Relaxed point defects in IrSb2C3O3F13 (P-1)

Each is one defect in a periodic cell, named by the atoms that it adds and removes. Nearby atoms may have rearranged, and its site needn't be the most stable one. Unless it was free, the lattice is the bulk crystal's, which may come from another functional.

One F vacancy (C12F51Ir4O12Sb8, charge -1), loosely relaxed in r2SCAN+rVV10:
87
Lattice="-1.9718 4.9898 -9.3678 8.1677 -8.5739 -0.0744 -8.4018 -8.4841 0.3085" pbc="T T T"
F 0.716 0.97 -9.313
O 4.266 -5.217 -9.219
O -4.001 -4.906 -9.151
F 2.819 -1.824 -8.611
C 0.18 -10.228 -8.412
F -5.21 -2.152 -8.362
F -2.911 -9.455 -8.31
C -0.054 -1.563 -8.341
F -3.11 -0.592 -8.032
Sb -4.555 -8.901 -7.586
Sb -4.957 -0.418 -7.525
F 2.631 -4.333 -7.332
O -1.47 1.565 -7.332
O -1.005 -7.03 -7.246
F -5.899 -5.017 -7.198
F 0.009 -4.12 -7.196
C -0.292 -7.906 -7.086
F 3.615 -7.215 -7.026
F -8.419 -4.309 -7.049
C -0.815 0.689 -7.034
F -3.864 -7.317 -6.876
F -6.341 -8.325 -6.811
Ir 0.632 -9.451 -6.666
Ir 0.263 -0.772 -6.553
F -4.281 -9.875 -6.002
F -6.587 -2.651 -6.003
F 1.502 -2.328 -5.962
F -1.052 -10.393 -5.931
F 1.229 -6.206 -5.854
Sb 1.393 -4.34 -5.931
F -1.237 -1.81 -5.924
F -4.353 -1.212 -5.863
Sb -7.042 -4.552 -5.789
F -7.531 -6.35 -5.482
O -2.869 -3.858 -5.532
O -2.876 -12.431 -5.425
C 0.898 -8.69 -4.869
F -2.261 -7.954 -4.677
F 2.815 -4.252 -4.71
C 0.549 -0.045 -4.702
F -5.571 -4.609 -4.626
F 0.11 -4.15 -4.556
F -2.09 0.641 -4.626
F -0.054 -12.65 -4.467
C -2.68 -3.444 -4.501
C -2.725 -11.968 -4.408
F -4.955 -7.662 -4.436
F 3.41 -7.565 -4.404
O 0.858 -8.226 -3.838
O 0.73 0.348 -3.661
F -3.167 -5.778 -3.418
F 5.185 -5.807 -3.371
Sb 4.876 -7.665 -3.265
Sb -3.476 -7.635 -3.28
F 1.95 -10.699 -3.181
F 4.637 -9.662 -3.232
F -3.724 -9.63 -3.172
F -0.837 -1.805 -3.151
F -0.973 -10.223 -3.144
F 2.008 -2.101 -3.121
Ir -2.528 -11.21 -2.564
Ir -2.424 -2.773 -2.624
F 1.514 -13.223 -2.287
F 4.068 -3.615 -2.304
F 1.665 -4.648 -2.246
F -4.246 -3.655 -2.201
F 6.294 -7.962 -2.058
C -1.5 -4.317 -2.104
C -1.546 -12.705 -2.017
F -2.093 -7.897 -2.027
F -4.674 -7.464 -1.856
F 3.709 -7.534 -1.808
O -0.915 -5.223 -1.752
O -0.959 -13.611 -1.666
Sb 2.149 -11.625 -1.563
Sb 2.304 -3.045 -1.526
F 0.473 -11.085 -0.89
C -2.263 -10.373 -0.777
F 3.115 -10.189 -0.823
F 0.624 -2.558 -0.821
C -2.166 -2.058 -0.794
F -5.126 -10.076 -0.524
F 2.504 -12.604 0.001
O 1.636 -6.999 0.029
O -6.419 -7.091 0.072
F -3.143 -4.623 0.065
F -2.985 -12.883 0.223

One interstitial F atom (C12F53Ir4O12Sb8, charge -1), loosely relaxed in r2SCAN+rVV10:
89
Lattice="-1.9718 4.9898 -9.3678 8.1677 -8.5739 -0.0744 -8.4018 -8.4841 0.3085" pbc="T T T"
F 0.759 0.856 -9.34
F 0.905 -6.907 -9.104
O -3.931 -5.122 -9.046
F 2.506 -1.978 -8.638
F -1.522 -7.95 -8.475
F -2.786 -1.11 -8.47
F -3.192 -10.147 -8.406
F -5.373 -2.191 -8.442
C -0.005 -1.664 -8.361
C -0.293 -10.271 -8.271
Sb -4.51 -0.637 -7.847
Sb -4.632 -9.257 -7.602
F 0.221 -4.184 -7.395
O -1.278 1.569 -7.417
F 1.888 -8.625 -7.261
F 2.857 -4.303 -7.29
F -3.892 1.037 -7.268
C -0.947 -7.742 -7.231
C -0.681 0.66 -7.094
F -5.715 -4.63 -6.959
F -8.368 -4.243 -6.975
F -3.71 -7.821 -6.853
F -6.305 -8.455 -6.784
O -1.092 -6.695 -6.694
Ir 0.036 -9.341 -6.586
Ir 0.283 -0.852 -6.561
F -4.18 -1.432 -6.174
F 1.54 -6.326 -6.088
F -4.483 -10.232 -6.006
Sb 1.485 -4.46 -6.026
F -1.293 -1.832 -6.004
F -1.586 -10.167 -5.878
F 1.409 -2.442 -5.883
F 1.292 -11.054 -5.793
Sb -7.037 -4.42 -5.649
F -7.33 -6.29 -5.549
O -2.906 -4.052 -5.532
O -2.904 -12.476 -5.386
C 0.348 -8.428 -4.857
F 3.474 -7.694 -4.741
F 0.093 -4.457 -4.743
F 2.787 -4.323 -4.678
C 0.545 -0.087 -4.732
F -2.019 0.643 -4.75
C -2.712 -3.556 -4.538
F -0.204 -12.778 -4.385
C -2.719 -12.01 -4.377
F -4.955 -7.751 -4.379
F -2.27 -7.836 -4.407
F -5.7 -4.436 -4.328
O 0.545 -7.904 -3.874
O 0.729 0.359 -3.712
F 5.191 -5.815 -3.581
Sb 4.843 -7.664 -3.477
F -3.459 -1.095 -3.377
F -0.738 -1.926 -3.338
F -0.896 -10.29 -3.074
F -3.659 -9.695 -3.097
Sb -3.591 -7.676 -3.095
F -3.425 -5.796 -3.114
F 2.142 -2.062 -3.065
F 2.087 -10.179 -2.967
Ir -2.383 -2.757 -2.734
Ir -2.457 -11.285 -2.522
F 1.658 -4.625 -2.276
F 4.136 -3.705 -2.292
F 6.173 -7.954 -2.167
C -1.477 -4.315 -2.234
F 3.563 -7.417 -2.141
F -4.253 -3.4 -2.135
C -1.488 -12.809 -2.024
O -0.877 -5.242 -1.972
F 1.355 -12.49 -1.832
F -2.279 -7.914 -1.756
F -4.914 -7.666 -1.77
O -0.924 -13.74 -1.704
Sb 2.39 -3.083 -1.511
Sb 2.363 -11.003 -1.303
F 3.681 -9.719 -0.867
C -2.024 -1.945 -0.948
F 0.728 -2.532 -0.807
C -2.189 -10.526 -0.702
F 0.905 -10.118 -0.517
F -4.975 -10.2 -0.436
F -2.936 -4.806 -0.14
O 6.43 -10.096 -0.017
O 1.703 -7.08 -0.004
F -2.935 -13.146 0.244
O -6.714 -7.216 0.194

One interstitial Sb atom (C12F52Ir4O12Sb9, charge +3), loosely relaxed in r2SCAN+rVV10:
89
Lattice="-1.9718 4.9898 -9.3678 8.1677 -8.5739 -0.0744 -8.4018 -8.4841 0.3085" pbc="T T T"
F 0.68 1.021 -9.357
F -4.925 -7.943 -9.05
F 0.889 -7.228 -8.966
O -3.985 -4.995 -8.982
O -8.713 -2.215 -9.003
F -2.919 -1.861 -8.717
F 2.789 -1.847 -8.494
C 0.079 -1.372 -8.492
F -5.787 -2.368 -8.441
C -0.291 -10.321 -8.084
F -2.894 -9.47 -8.128
Sb 2.6 -6.649 -7.992
Sb -4.434 -1.258 -7.86
Sb -4.576 -8.919 -7.468
O -1.281 1.834 -7.457
F 2.581 -4.412 -7.386
O -1.403 -6.932 -7.262
F 0 -4.108 -7.313
F -3.674 0.389 -7.235
C -0.676 0.919 -7.161
F 2.018 -8.651 -7.114
C -0.906 -7.89 -6.91
F -5.668 -4.495 -6.808
F -8.316 -4.087 -6.826
F -6.333 -8.262 -6.73
F -3.895 -7.351 -6.724
Ir 0.234 -0.618 -6.651
F 1.315 -6.252 -6.406
Ir 0.081 -9.38 -6.346
F -1.407 -1.599 -6.262
F -4.264 -1.985 -6.169
Sb 1.268 -4.225 -5.955
F -4.373 -9.93 -5.896
F 1.353 -2.305 -5.918
F 1.3 -10.904 -5.683
F -1.467 -10.264 -5.648
O -2.862 -4.313 -5.586
Sb -6.997 -4.36 -5.506
F -7.305 -6.209 -5.423
O -2.935 -12.493 -5.252
F -2.153 0.881 -4.92
F 3.368 -7.686 -4.844
F 2.704 -4.47 -4.821
C 0.427 0.047 -4.762
F -0.026 -4.635 -4.683
C 0.391 -8.49 -4.579
C -2.723 -3.772 -4.607
F -2.231 -7.767 -4.411
C -2.713 -11.995 -4.263
F -4.945 -7.664 -4.285
F -0.126 -12.649 -4.238
F -5.649 -4.215 -4.202
F -0.713 -2.08 -3.754
F -3.391 -1.17 -3.705
O 0.602 0.397 -3.705
O 0.598 -7.914 -3.632
Sb 4.774 -7.724 -3.575
F 4.868 -5.865 -3.381
F 2.087 -2.177 -3.266
Sb -3.543 -7.604 -3.054
F -3.321 -5.718 -3.104
F 2.171 -10.228 -2.955
F -3.605 -9.609 -3.033
F -0.828 -10.289 -2.933
Ir -2.309 -2.759 -2.915
Ir -2.451 -11.235 -2.438
F 6.202 -8.073 -2.389
F 1.728 -4.659 -2.329
F 3.55 -7.978 -2.187
C -1.396 -4.259 -2.241
F -4.278 -12.094 -1.959
F -4.141 -3.419 -2.016
C -1.554 -12.799 -1.935
O -0.841 -5.146 -1.803
O -1.021 -13.761 -1.652
F 1.498 -12.786 -1.721
F -2.186 -7.8 -1.75
F -4.798 -7.494 -1.671
Sb 2.326 -3.035 -1.609
Sb 2.361 -11.189 -1.39
C -1.836 -1.726 -1.287
F 0.581 -2.578 -1.034
C -2.221 -10.44 -0.625
F -5.199 -10.034 -0.57
F 0.971 -10.424 -0.435
F 3.683 -10.143 -0.437
O 6.534 -9.849 -0.341
O 1.885 -6.834 -0.136
F -3.003 -4.979 0.112

F in place of one C atom (C11F53Ir4O12Sb8, charge -1), loosely relaxed in r2SCAN+rVV10:
88
Lattice="-1.9718 4.9898 -9.3678 8.1677 -8.5739 -0.0744 -8.4018 -8.4841 0.3085" pbc="T T T"
O 4.324 -5.108 -9.37
F 0.67 0.869 -9.314
F 0.668 -7.571 -9.214
F -4.924 -7.929 -9.121
O -3.947 -4.924 -9.088
F 2.939 -1.866 -8.584
F -5.147 -1.959 -8.474
C 0.065 -1.61 -8.362
F -2.587 -0.841 -8.384
C -0.191 -10.072 -8.241
F -2.833 -9.368 -8.197
Sb -4.317 -0.446 -7.743
Sb -4.536 -8.894 -7.541
F 2.623 -4.44 -7.355
F -0.003 -4.182 -7.261
O -1.224 1.637 -7.348
F -5.843 -4.711 -7.18
F 2.054 -8.507 -7.141
O -1.306 -6.903 -7.106
C -0.652 0.703 -7.052
F -8.419 -4.175 -6.961
F -3.781 1.201 -7.026
C -0.706 -7.843 -6.882
F -6.319 -8.349 -6.798
F -3.959 -7.266 -6.825
Ir 0.322 -0.812 -6.551
Ir 0.27 -9.387 -6.548
F -4.029 -1.352 -6.128
F -4.268 -9.863 -5.955
F 1.181 -6.304 -5.962
Sb 1.358 -4.44 -5.975
F -6.698 -2.442 -5.992
F 1.495 -2.421 -5.987
F -1.227 -1.834 -6.009
F -1.223 -10.312 -5.749
Sb -6.999 -4.401 -5.739
O -2.842 -3.971 -5.589
F -7.363 -6.237 -5.489
O -2.927 -12.425 -5.337
F 0.999 -8.818 -4.742
F -2.497 -7.986 -4.671
F 2.752 -4.375 -4.728
C 0.554 -0.085 -4.703
F -2.061 0.613 -4.693
F 3.441 -7.668 -4.579
F -5.519 -4.364 -4.597
F 0.048 -4.231 -4.628
C -2.682 -3.524 -4.566
F -0.009 -12.563 -4.402
C -2.75 -11.953 -4.327
F -5.117 -7.709 -4.346
O 0.104 -8.19 -3.723
O 0.701 0.36 -3.678
Sb 4.851 -7.699 -3.365
F -3.341 -5.787 -3.4
F 5.158 -5.841 -3.441
F -0.84 -1.82 -3.324
F -3.54 -1.132 -3.268
Sb -3.616 -7.647 -3.21
F -1.024 -10.064 -3.066
F 1.942 -2.198 -3.127
F 1.954 -10.709 -3.041
F -3.797 -9.636 -3.026
Ir -2.407 -2.787 -2.73
Ir -2.512 -11.207 -2.501
F 1.656 -4.777 -2.266
C -1.453 -4.332 -2.262
F 4.019 -3.671 -2.239
F 1.609 -13.242 -2.123
F 6.259 -8.01 -2.143
F -4.181 -3.649 -2.115
C -1.516 -12.701 -2.015
F -2.215 -7.806 -1.969
O -0.898 -5.279 -1.981
F 3.674 -7.587 -1.925
F -4.81 -7.459 -1.775
O -0.947 -13.637 -1.706
Sb 2.251 -3.16 -1.541
Sb 2.221 -11.608 -1.434
F 0.528 -2.745 -0.879
C -2.091 -1.989 -0.931
F 0.543 -11.133 -0.718
C -2.216 -10.398 -0.711
F 3.206 -10.168 -0.734
F -5.31 -10.145 -0.471
O 1.823 -7.069 0.003
F -2.741 -4.484 0.029
O -6.648 -6.937 0.191

O in place of one F atom (C12F51Ir4O13Sb8, charge -1), loosely relaxed in r2SCAN+rVV10:
88
Lattice="-1.9718 4.9898 -9.3678 8.1677 -8.5739 -0.0744 -8.4018 -8.4841 0.3085" pbc="T T T"
O 4.285 -5.118 -9.242
O -3.981 -5 -9.176
F 2.909 -1.919 -8.641
F -5.33 -1.884 -8.483
C -0.069 -1.574 -8.357
C 0.018 -10.138 -8.278
F -2.855 -9.445 -8.301
F -2.812 -0.824 -8.328
Sb -4.535 -8.954 -7.613
Sb -4.544 -0.374 -7.611
F 2.436 -4.557 -7.352
O -1.242 1.7 -7.378
O -1.295 -6.951 -7.284
F -5.725 -4.636 -7.153
F -0.141 -4.107 -7.151
C -0.697 0.757 -7.064
C -0.701 -7.875 -6.983
F -8.316 -4.192 -7.034
F -6.318 -8.371 -6.885
O 1.976 -8.354 -6.911
F -3.918 -7.345 -6.892
F -3.739 1.202 -6.924
Ir 0.297 -0.758 -6.58
Ir 0.287 -9.361 -6.495
F 1.498 -2.363 -6.054
F -4.05 -1.434 -6.1
F -4.266 -9.9 -6.014
F -1.281 -10.448 -5.883
Sb 1.261 -4.362 -5.912
F -6.693 -2.432 -5.859
F -1.23 -1.747 -5.925
Sb -6.947 -4.393 -5.757
O 5.473 -4.036 -5.753
F 0.905 -6.18 -5.662
F -7.266 -6.25 -5.577
O -2.787 -3.937 -5.495
F 2.744 -4.296 -4.768
C 0.518 -8.606 -4.655
C 0.583 -0.019 -4.742
F -2.268 -7.932 -4.632
F -5.509 -4.392 -4.551
F -2.082 0.608 -4.622
F 3.366 -7.735 -4.522
F 0.057 -3.973 -4.51
C -2.645 -3.471 -4.479
F -0.036 -12.673 -4.447
C -2.745 -12.029 -4.446
F -4.956 -7.703 -4.431
O 0.659 -8.145 -3.635
F 5.074 -5.838 -3.478
O -7.662 -8.073 -3.404
Sb 4.801 -7.7 -3.337
F -3.238 -5.812 -3.335
F -0.953 -10.282 -3.151
F -3.699 -9.677 -3.189
F 4.597 -9.697 -3.24
Sb -3.51 -7.673 -3.238
F 1.916 -10.696 -3.064
F 2.041 -2.098 -3.141
F -0.859 -1.754 -3.145
Ir -2.513 -11.273 -2.603
Ir -2.426 -2.766 -2.616
F 4.078 -3.669 -2.359
F 1.673 -4.68 -2.331
F 1.547 -13.253 -2.206
C -1.551 -12.788 -2.084
F 6.175 -7.928 -2.065
C -1.467 -4.301 -2.127
F -4.227 -3.66 -2.133
F -2.124 -7.939 -1.99
F 3.583 -7.54 -1.922
O -0.878 -5.232 -1.855
O -0.979 -13.716 -1.766
F -4.736 -7.569 -1.834
Sb 2.318 -3.096 -1.575
Sb 2.172 -11.651 -1.468
F 0.645 -2.606 -0.864
F 0.475 -11.164 -0.798
C -2.247 -10.459 -0.805
C -2.151 -2.015 -0.791
F 3.111 -10.191 -0.741
F -5.097 -10.164 -0.522
O 1.653 -7.032 0.016
F 2.699 -4.115 -0.024
F 2.559 -12.628 0.092
F -2.804 -4.37 0.101
F -2.953 -12.965 0.175
O -6.457 -7.021 0.172

O in place of one Ir atom (C12F52Ir3O13Sb8, charge -3), loosely relaxed in r2SCAN+rVV10:
88
Lattice="-1.9718 4.9898 -9.3678 8.1677 -8.5739 -0.0744 -8.4018 -8.4841 0.3085" pbc="T T T"
F 0.772 0.939 -9.363
F 0.668 -7.732 -9.257
O 4.379 -5.235 -9.317
O -3.808 -4.923 -8.977
F 2.468 -1.781 -8.743
F -3.21 -9.904 -8.523
F -4.689 -2.04 -8.515
C -0.052 -1.462 -8.334
F -2.518 -0.543 -8.279
Sb -4.665 -9.084 -7.692
Sb -4.35 -0.374 -7.695
F 2.707 -4.172 -7.423
F 0.08 -3.969 -7.411
O -1.253 1.78 -7.294
F 2.048 -8.7 -7.239
F -5.871 -5.132 -7.203
C -1.059 -7.54 -6.955
O -1.281 -6.389 -6.983
F -8.4 -4.331 -6.969
C -0.666 0.857 -6.999
F -3.876 1.337 -7.041
O -0.856 -8.686 -6.939
F -3.704 -7.68 -6.926
F -6.301 -8.278 -6.811
Ir 0.307 -0.678 -6.537
F 1.35 -6.212 -6.24
F -6.438 -2.632 -6.209
F -4.52 -10.112 -6.134
Sb 1.39 -4.352 -6.106
F -3.868 -1.199 -6.065
F 1.4 -2.328 -5.924
F -1.236 -1.672 -5.926
Sb -6.91 -4.392 -5.806
O -2.803 -3.882 -5.623
F -2.076 -10.85 -5.276
F -7.412 -6.194 -5.344
O 5.506 -4.379 -5.178
F 0.032 -4.332 -4.781
F 2.698 -4.293 -4.774
F -5.41 -4.536 -4.655
C 0.61 0.034 -4.693
F -2.23 -7.928 -4.56
C -2.628 -3.481 -4.585
F -4.909 -7.69 -4.458
F 3.459 -7.577 -4.491
F 0.149 -12.427 -4.434
C -2.518 -11.825 -4.428
F -2.042 0.84 -4.408
C 0.68 -8.156 -4.017
F -3.183 -5.754 -3.429
O -7.611 -8.065 -3.341
F -0.788 -1.804 -3.278
F -3.494 -1.165 -3.326
Sb 4.766 -7.733 -3.168
Sb -3.501 -7.606 -3.216
F -3.693 -9.575 -3.062
F 2.003 -2.111 -3.15
F -0.868 -10.114 -2.99
O 0.701 -7.559 -3.049
F 2.084 -10.637 -2.942
F 4.916 -5.913 -2.807
Ir -2.364 -2.797 -2.718
Ir -2.413 -11.157 -2.485
F 1.772 -4.707 -2.308
F 1.635 -13.228 -2.233
C -1.384 -4.317 -2.242
F -4.129 -3.696 -2.173
C -1.476 -12.678 -2.084
F -4.291 -12.047 -2.065
O -0.778 -5.232 -1.957
F 6.085 -8.176 -1.886
F 3.437 -7.946 -1.868
F -2.171 -7.757 -1.897
F -4.783 -7.363 -1.874
O -0.922 -13.645 -1.833
Sb 2.366 -3.087 -1.584
Sb 2.286 -11.69 -1.405
F 0.647 -2.694 -0.901
C -2.064 -2.055 -0.898
F 0.624 -11.135 -0.71
C -2.176 -10.351 -0.597
F 3.355 -10.338 -0.628
F -5.158 -10.089 -0.531
O -7.399 -8.09 -0.447
O 1.64 -6.881 0.029
F -2.693 -4.502 -0.025
F -2.976 -12.924 0.206
C -6.814 -7.391 0.235

O in place of one Ir atom (C12F52Ir3O13Sb8, charge -2, atomic moments summing to 0.9 μB), loosely relaxed in r2SCAN+rVV10:
88
Lattice="-1.9718 4.9898 -9.3678 8.1677 -8.5739 -0.0744 -8.4018 -8.4841 0.3085" pbc="T T T"
O 4.355 -5.223 -9.313
F 0.655 -7.673 -9.209
O -3.896 -4.939 -9.078
C -8.718 -2.414 -9.092
F 2.593 -1.729 -8.722
F -3.118 -9.688 -8.528
F -4.687 -2.062 -8.504
C 0.002 -1.492 -8.329
F -2.498 -0.579 -8.277
Sb -4.61 -8.959 -7.68
Sb -4.328 -0.402 -7.692
F 2.808 -4.144 -7.388
F 0.176 -3.962 -7.397
O -1.232 1.74 -7.319
F 2.072 -8.723 -7.235
F -5.993 -4.915 -7.203
C -0.66 0.81 -7.016
F -3.839 1.303 -7.034
O -0.884 -8.684 -6.92
F -3.741 -7.485 -6.932
C -1.022 -7.526 -6.921
O -1.181 -6.366 -6.931
F -6.275 -8.251 -6.805
F -8.573 -4.266 -6.804
Ir 0.347 -0.697 -6.531
F 1.46 -6.189 -6.19
F -4.336 -10 -6.138
Sb 1.478 -4.333 -6.083
F -3.854 -1.25 -6.067
F -6.676 -2.526 -6.013
F 1.506 -2.302 -5.929
F -1.174 -1.732 -5.933
Sb -7.015 -4.34 -5.725
O -2.792 -3.934 -5.598
F -7.42 -6.177 -5.351
F -1.763 -10.739 -5.312
O -2.891 -12.629 -4.946
F 0.121 -4.29 -4.763
F 2.803 -4.24 -4.76
C 0.598 0.022 -4.684
C -2.342 -11.631 -4.577
F -2.307 -8.015 -4.552
F -5.49 -4.474 -4.614
C -2.644 -3.513 -4.564
F -4.974 -7.749 -4.451
F 3.431 -7.663 -4.541
F -2.053 0.704 -4.533
F 0.006 -12.51 -4.31
C 0.646 -8.175 -4.027
F -3.256 -5.809 -3.391
O -7.66 -8.075 -3.327
Sb 4.783 -7.761 -3.268
F -0.808 -1.846 -3.255
F -3.532 -1.191 -3.276
Sb -3.566 -7.658 -3.213
F -3.747 -9.671 -3.1
O 0.695 -7.565 -3.068
F 5.021 -5.903 -3.125
F 2.019 -2.102 -3.136
F 1.963 -10.728 -2.968
F -0.946 -10.145 -2.925
Ir -2.39 -2.825 -2.699
Ir -2.491 -11.221 -2.532
F 4.116 -3.635 -2.398
F 1.735 -4.697 -2.342
F 1.627 -13.306 -2.167
C -1.422 -4.355 -2.229
C -1.496 -12.741 -2.102
F -4.171 -3.698 -2.141
F 6.125 -8.113 -1.984
O -0.817 -5.281 -1.977
F -2.241 -7.884 -1.897
F 3.501 -7.801 -1.908
F -4.845 -7.49 -1.862
O -0.927 -13.68 -1.818
Sb 2.335 -3.101 -1.583
Sb 2.232 -11.71 -1.396
F 0.649 -2.67 -0.869
C -2.088 -2.075 -0.881
F 0.527 -11.226 -0.734
C -2.218 -10.427 -0.678
F 3.225 -10.269 -0.687
F -5.078 -10.163 -0.55
O -7.39 -8.105 -0.346
O 1.708 -6.916 0.033
F -2.679 -4.516 -0.015
F 2.739 -4.101 -0.027
F -2.971 -12.831 0.186

O in place of one C atom (C11F52Ir4O13Sb8, charge -2), loosely relaxed in r2SCAN+rVV10:
88
Lattice="-1.9718 4.9898 -9.3678 8.1677 -8.5739 -0.0744 -8.4018 -8.4841 0.3085" pbc="T T T"
F 0.729 -7.54 -9.256
F 0.501 0.799 -9.257
F -5.008 -7.983 -9.088
O -3.811 -4.983 -9.045
F -5.086 -1.946 -8.519
F 2.811 -1.89 -8.53
C -0.21 -10.15 -8.373
F -2.572 -0.771 -8.4
C 0.03 -1.566 -8.33
F -2.916 -9.468 -8.213
Sb -4.321 -0.405 -7.778
Sb -4.583 -8.938 -7.523
F 2.641 -4.394 -7.33
F 0.015 -4.136 -7.276
O -1.239 1.702 -7.264
F 2.055 -8.497 -7.205
O -1.321 -6.906 -7.212
F -5.802 -4.732 -7.205
F -3.796 1.244 -7.066
C -0.733 -7.858 -6.979
F -8.402 -4.215 -6.975
C -0.67 0.758 -6.998
F -3.949 -7.328 -6.816
F -6.34 -8.335 -6.745
Ir 0.234 -9.381 -6.617
Ir 0.293 -0.775 -6.516
F -4.011 -1.313 -6.163
F -6.675 -2.445 -6.068
F 1.168 -6.27 -5.986
Sb 1.355 -4.407 -5.972
F -1.271 -1.792 -5.995
F -4.31 -9.906 -5.942
F 1.461 -2.391 -5.948
F -1.277 -10.306 -5.831
Sb -6.959 -4.38 -5.777
O -2.836 -3.995 -5.623
F -7.303 -6.215 -5.471
O -2.864 -12.478 -5.227
O 0.922 -8.83 -4.83
F -2.425 -7.899 -4.661
F 2.721 -4.357 -4.7
F 0.011 -4.235 -4.65
C 0.534 -0.051 -4.667
F -2.078 0.71 -4.652
F 3.421 -7.648 -4.605
F -5.475 -4.318 -4.628
C -2.681 -3.529 -4.607
F 0.055 -12.528 -4.428
F -5.074 -7.78 -4.301
C -2.567 -11.986 -4.247
O 0.182 -8.293 -3.925
O 0.693 0.397 -3.645
F -3.392 -5.8 -3.381
F -0.849 -1.795 -3.357
Sb 4.795 -7.686 -3.347
F 5.033 -5.83 -3.313
F -3.532 -1.126 -3.343
Sb -3.56 -7.678 -3.183
F -0.749 -9.828 -3.129
F 1.794 -2.22 -3.079
F 2.061 -10.554 -3.011
F -3.608 -9.633 -3.007
Ir -2.406 -2.779 -2.78
Ir -2.176 -11.203 -2.492
F 1.592 -4.843 -2.265
C -1.469 -4.332 -2.308
F -4.181 -3.648 -2.175
F 1.539 -13.066 -2.142
F 6.174 -8.028 -2.103
F 3.899 -3.565 -2.101
C -1.407 -12.775 -1.964
F -2.136 -7.721 -1.95
O -0.933 -5.295 -2.045
F 3.559 -7.692 -1.947
F -4.744 -7.518 -1.735
O -0.942 -13.772 -1.638
Sb 2.139 -3.209 -1.506
Sb 2.293 -11.512 -1.427
C -2.097 -1.986 -0.972
F 0.346 -2.937 -0.907
C -1.961 -10.446 -0.702
F 3.417 -10.162 -0.732
F 0.715 -10.882 -0.629
F -5.689 -10.135 -0.32
O 6.287 -10.099 -0.04
O 1.785 -7.052 0.049
F -2.73 -4.466 -0.023
O -6.745 -6.984 0.068

O in place of one C atom (C11F52Ir4O13Sb8, charge -1, atomic moments summing to 0.8 μB), loosely relaxed in r2SCAN+rVV10:
88
Lattice="-1.9718 4.9898 -9.3678 8.1677 -8.5739 -0.0744 -8.4018 -8.4841 0.3085" pbc="T T T"
O 4.312 -5.145 -9.37
F 0.688 0.884 -9.309
F 0.704 -7.498 -9.237
F -4.948 -7.863 -9.076
O -3.976 -4.928 -9.053
F 2.861 -1.787 -8.581
F -5.036 -2.058 -8.462
F -2.561 -0.817 -8.388
C -0.246 -10.213 -8.324
C 0.074 -1.579 -8.331
F -2.894 -9.371 -8.206
Sb -4.323 -0.463 -7.78
Sb -4.559 -8.857 -7.505
F 2.66 -4.325 -7.377
F 0.029 -4.106 -7.288
O -1.242 1.655 -7.343
F 2.043 -8.568 -7.234
O -1.298 -6.913 -7.186
F -5.926 -4.821 -7.15
F -3.82 1.223 -7.133
C -0.672 0.728 -7.027
C -0.716 -7.868 -6.949
F -8.49 -4.235 -6.907
F -3.951 -7.258 -6.767
F -6.339 -8.305 -6.749
Ir 0.23 -9.404 -6.59
Ir 0.296 -0.787 -6.519
F 1.233 -6.266 -6.074
F -4.002 -1.294 -6.124
Sb 1.386 -4.407 -6.01
F -6.722 -2.487 -5.99
F -1.235 -1.83 -5.984
F -4.309 -9.863 -5.941
F 1.487 -2.387 -5.934
F -1.276 -10.276 -5.72
Sb -7.046 -4.414 -5.704
O -2.865 -3.977 -5.601
F -7.42 -6.241 -5.386
O -2.915 -12.413 -5.33
O 0.98 -8.763 -4.836
F 2.771 -4.369 -4.747
F 0.077 -4.271 -4.652
C 0.551 -0.072 -4.668
F -2.038 0.632 -4.696
F -2.422 -7.957 -4.609
F 3.477 -7.577 -4.632
F -5.546 -4.385 -4.578
C -2.694 -3.511 -4.589
F -0.049 -12.55 -4.358
C -2.752 -11.958 -4.311
F -5.069 -7.707 -4.309
O 0.284 -8.214 -3.906
O 0.723 0.351 -3.637
Sb 4.856 -7.68 -3.391
F 5.197 -5.825 -3.437
F -3.313 -5.778 -3.348
F -0.823 -1.816 -3.321
F -3.546 -1.108 -3.302
Sb -3.575 -7.638 -3.172
F 1.941 -10.661 -3.055
F 2.012 -2.18 -3.118
F -0.996 -10.214 -2.997
F -3.755 -9.642 -3.023
Ir -2.411 -2.765 -2.755
Ir -2.543 -11.23 -2.459
F 1.701 -4.747 -2.266
C -1.452 -4.308 -2.292
F 4.062 -3.685 -2.246
F -4.202 -3.614 -2.171
F 1.56 -13.177 -2.115
F 6.231 -8.002 -2.137
C -1.54 -12.722 -1.956
F 3.645 -7.551 -1.975
O -0.86 -5.238 -2.026
F -2.171 -7.846 -1.931
F -4.763 -7.473 -1.733
O -0.95 -13.636 -1.628
Sb 2.286 -3.134 -1.526
Sb 2.217 -11.561 -1.444
F 0.567 -2.695 -0.874
C -2.111 -1.999 -0.942
F 3.244 -10.117 -0.792
F 0.562 -11.035 -0.712
C -2.257 -10.405 -0.67
F -5.212 -10.152 -0.473
F -2.752 -4.598 -0.062
O 1.846 -7.022 0.023
O -6.785 -7.068 0.126
